Relaxed structures: R-3m Sb(01-15) on Fm-3m CaO(100)

4 cells of Sb(01-15) on 11 of CaO(100), with [1-321] along [01-3]; the film is strained by +1.1% and −1.2% in the plane and +0.1% along its normal. The learned potential PET-MAD placed the film on the substrate, for up to three pairs of terminations. DFT then relaxed up to 6 Å on each side of the interface, with the rest of the substrate held and the rest of the film rigid, and the same atoms of each slab alone.

The interface (Ca88O88Sb48), relaxed in r2SCAN+rVV10:
224
Lattice="3.3892 6.7783 0 -13.5567 10.1675 0 0 0 43.2" pbc="T T F"
Ca -1.694 1.692 6.669
O -3.39 3.386 6.7
O -0.001 3.386 6.7
Ca -5.083 5.081 6.669
Ca -1.694 5.081 6.669
Ca 1.696 5.081 6.669
O -6.779 6.775 6.7
O -3.39 6.775 6.7
O -0.001 6.775 6.7
O 3.389 6.775 6.7
Ca -8.472 8.47 6.669
Ca -5.083 8.47 6.669
Ca -1.694 8.47 6.669
O -10.168 10.165 6.7
O -6.779 10.165 6.7
O -3.39 10.165 6.7
Ca -11.861 11.859 6.669
Ca -8.472 11.859 6.669
Ca -5.083 11.859 6.669
O -10.168 13.554 6.7
O -6.779 13.554 6.7
Ca -8.472 15.248 6.669
Ca 0.001 -0.001 9.035
O -1.695 1.694 9.045
Ca -3.389 3.388 9.035
Ca 0.001 3.388 9.035
O -5.085 5.084 9.045
O -1.695 5.084 9.045
O 1.694 5.084 9.045
Ca -6.778 6.777 9.035
Ca -3.388 6.777 9.035
Ca 0.001 6.777 9.035
O -8.474 8.473 9.045
O -5.085 8.473 9.045
O -1.695 8.473 9.045
Ca -10.167 10.166 9.035
Ca -6.778 10.167 9.035
Ca -3.389 10.166 9.035
O -11.863 11.862 9.045
O -8.474 11.862 9.045
O -5.085 11.862 9.045
Ca -10.167 13.556 9.035
Ca -6.778 13.556 9.035
O -8.474 15.251 9.045
O 0 0 11.427
Ca -1.695 1.695 11.427
O -3.389 3.389 11.427
O 0 3.389 11.427
Ca -5.084 5.084 11.427
Ca -1.695 5.084 11.427
Ca 1.695 5.084 11.427
O -6.778 6.778 11.427
O -3.389 6.778 11.427
O 0 6.778 11.427
Ca -8.473 8.473 11.427
Ca -5.084 8.473 11.427
Ca -1.695 8.473 11.427
O -10.168 10.168 11.427
O -6.778 10.168 11.427
O -3.389 10.168 11.427
Ca -11.862 11.862 11.427
Ca -8.473 11.862 11.427
Ca -5.084 11.862 11.427
O -10.168 13.557 11.427
O -6.778 13.557 11.427
Ca -8.473 15.251 11.427
Ca 0 0 13.823
O -1.695 1.695 13.823
Ca -3.389 3.389 13.823
Ca 0 3.389 13.823
O -5.084 5.084 13.823
O -1.695 5.084 13.823
O 1.695 5.084 13.823
Ca -6.778 6.778 13.823
Ca -3.389 6.778 13.823
Ca 0 6.778 13.823
O -8.473 8.473 13.823
O -5.084 8.473 13.823
O -1.695 8.473 13.823
Ca -10.168 10.168 13.823
Ca -6.778 10.168 13.823
Ca -3.389 10.168 13.823
O -11.862 11.862 13.823
O -8.473 11.862 13.823
O -5.084 11.862 13.823
Ca -10.168 13.557 13.823
Ca -6.778 13.557 13.823
O -8.473 15.251 13.823
O 0 0 16.22
Ca -1.695 1.695 16.22
O -3.389 3.389 16.22
O 0 3.389 16.22
Ca -5.084 5.084 16.22
Ca -1.695 5.084 16.22
Ca 1.695 5.084 16.22
O -6.778 6.778 16.22
O -3.389 6.778 16.22
O 0 6.778 16.22
Ca -8.473 8.473 16.22
Ca -5.084 8.473 16.22
Ca -1.695 8.473 16.22
O -10.168 10.168 16.22
O -6.778 10.168 16.22
O -3.389 10.168 16.22
Ca -11.862 11.862 16.22
Ca -8.473 11.862 16.22
Ca -5.084 11.862 16.22
O -10.168 13.557 16.22
O -6.778 13.557 16.22
Ca -8.473 15.251 16.22
Ca 0 0 18.616
O -1.695 1.695 18.616
Ca -3.389 3.389 18.616
Ca 0 3.389 18.616
O -5.084 5.084 18.616
O -1.695 5.084 18.616
O 1.695 5.084 18.616
Ca -6.778 6.778 18.616
Ca -3.389 6.778 18.616
Ca 0 6.778 18.616
O -8.473 8.473 18.616
O -5.084 8.473 18.616
O -1.695 8.473 18.616
Ca -10.168 10.168 18.616
Ca -6.778 10.168 18.616
Ca -3.389 10.168 18.616
O -11.862 11.862 18.616
O -8.473 11.862 18.616
O -5.084 11.862 18.616
Ca -10.168 13.557 18.616
Ca -6.778 13.557 18.616
O -8.473 15.251 18.616
O 0 0.001 21.012
Ca -1.696 1.689 20.997
O -3.392 3.389 21.006
O 0 3.392 20.998
Ca -5.089 5.083 21.012
Ca -1.699 5.087 21.001
Ca 1.698 5.09 20.999
O -6.78 6.774 21.023
O -3.394 6.771 21.016
O -0.002 6.773 21.009
Ca -8.476 8.469 21.009
Ca -5.085 8.466 21.009
Ca -1.699 8.466 21.003
O -10.166 10.168 21.012
O -6.777 10.166 21.01
O -3.393 10.168 21.019
Ca -11.859 11.858 21
Ca -8.473 11.863 21.007
Ca -5.086 11.864 21.015
O -10.167 13.56 21.009
O -6.778 13.556 21.018
Ca -8.472 15.255 21.008
O -1.712 1.686 23.31
Ca 0.013 3.397 23.332
O -1.695 5.074 23.338
O 1.693 5.088 23.331
O -1.697 8.447 23.314
O -8.477 8.472 23.338
O -5.08 8.463 23.334
O -11.871 11.869 23.319
O -8.469 11.869 23.332
O -8.482 15.26 23.337
Ca -0.002 0.008 23.39
Ca -3.382 3.374 23.355
O -5.084 5.074 23.356
Ca -6.777 6.786 23.405
Ca -3.388 6.771 23.395
Ca -0.004 6.774 23.381
Ca -6.794 10.148 23.364
Ca -3.393 10.147 23.379
Ca -10.174 10.166 23.386
O -5.084 11.868 23.362
Ca -10.17 13.573 23.364
Ca -6.786 13.57 23.394
Sb -0.712 2.501 26.438
Sb -1.576 10.214 26.407
Sb -5.775 11.044 26.396
Sb -10.017 11.833 26.423
Sb 1.766 3.882 27.039
Sb -2.451 4.752 27.003
Sb -6.716 5.644 27.011
Sb -7.572 13.227 27.022
Sb 0.053 6.797 28.175
Sb -4.199 7.657 28.181
Sb -8.43 8.493 28.201
Sb -9.268 16.103 28.196
Sb -0.895 1.277 29.027
Sb -1.747 8.923 28.974
Sb -5.988 9.781 28.986
Sb -10.221 10.61 29.022
Sb -2.623 4.067 29.869
Sb -3.468 11.703 29.871
Sb -7.694 12.538 29.895
Sb -11.931 13.378 29.905
Sb -0.165 5.376 30.667
Sb -4.398 6.231 30.669
Sb -8.632 7.078 30.693
Sb -9.477 14.695 30.692
Sb 2.355 7.084 32.145
Sb -1.881 7.931 32.145
Sb -6.118 8.778 32.145
Sb -10.354 9.626 32.145
Sb -2.813 2.485 32.924
Sb -3.66 10.111 32.924
Sb -7.896 10.958 32.924
Sb -12.133 11.805 32.924
Sb -0.301 4.412 33.944
Sb -4.537 5.26 33.944
Sb -5.384 12.885 33.944
Sb -9.621 13.733 33.944
Sb 2.152 5.732 34.685
Sb -2.084 6.58 34.685
Sb -6.321 7.427 34.685
Sb -10.557 8.274 34.685
Sb 0.451 8.596 35.797
Sb -3.786 9.444 35.797
Sb -8.022 10.291 35.797
Sb -12.259 11.138 35.797
Sb -0.472 3.143 36.507
Sb -4.709 3.99 36.507
Sb -5.556 11.616 36.507
Sb -9.792 12.463 36.507

The strained slab of R-3m Sb(01-15) alone (Sb48), relaxed in r2SCAN+rVV10:
48
Lattice="3.3892 6.7783 0 -13.5567 10.1675 0 0 0 24" pbc="T T F"
Sb -0.704 2.583 6.916
Sb -1.551 10.21 6.916
Sb -5.787 11.057 6.916
Sb -10.024 11.904 6.916
Sb 1.757 3.902 7.637
Sb -2.478 4.749 7.637
Sb -6.715 5.597 7.637
Sb -7.562 13.222 7.637
Sb 0.053 6.799 8.725
Sb -4.184 7.646 8.725
Sb -8.42 8.493 8.725
Sb -9.267 16.119 8.725
Sb -0.891 1.309 9.488
Sb -1.739 8.935 9.488
Sb -5.975 9.782 9.488
Sb -10.212 10.629 9.488
Sb -2.61 4.073 10.492
Sb -3.457 11.698 10.492
Sb -7.693 12.546 10.492
Sb -11.93 13.393 10.492
Sb -0.148 5.415 11.233
Sb -4.384 6.262 11.233
Sb -8.621 7.109 11.233
Sb -9.468 14.735 11.232
Sb 2.392 7.14 12.706
Sb -1.844 7.987 12.706
Sb -6.081 8.835 12.706
Sb -10.317 9.682 12.706
Sb -2.776 2.541 13.485
Sb -3.623 10.167 13.485
Sb -7.859 11.014 13.485
Sb -12.096 11.862 13.485
Sb -0.263 4.469 14.504
Sb -4.5 5.316 14.504
Sb -5.347 12.942 14.504
Sb -9.584 13.789 14.504
Sb 2.189 5.789 15.245
Sb -2.047 6.636 15.245
Sb -6.284 7.483 15.245
Sb -10.52 8.331 15.245
Sb 0.488 8.652 16.357
Sb -3.748 9.5 16.357
Sb -7.985 10.347 16.357
Sb -12.222 11.194 16.357
Sb -0.435 3.199 17.067
Sb -4.671 4.047 17.067
Sb -5.519 11.672 17.067
Sb -9.755 12.519 17.067
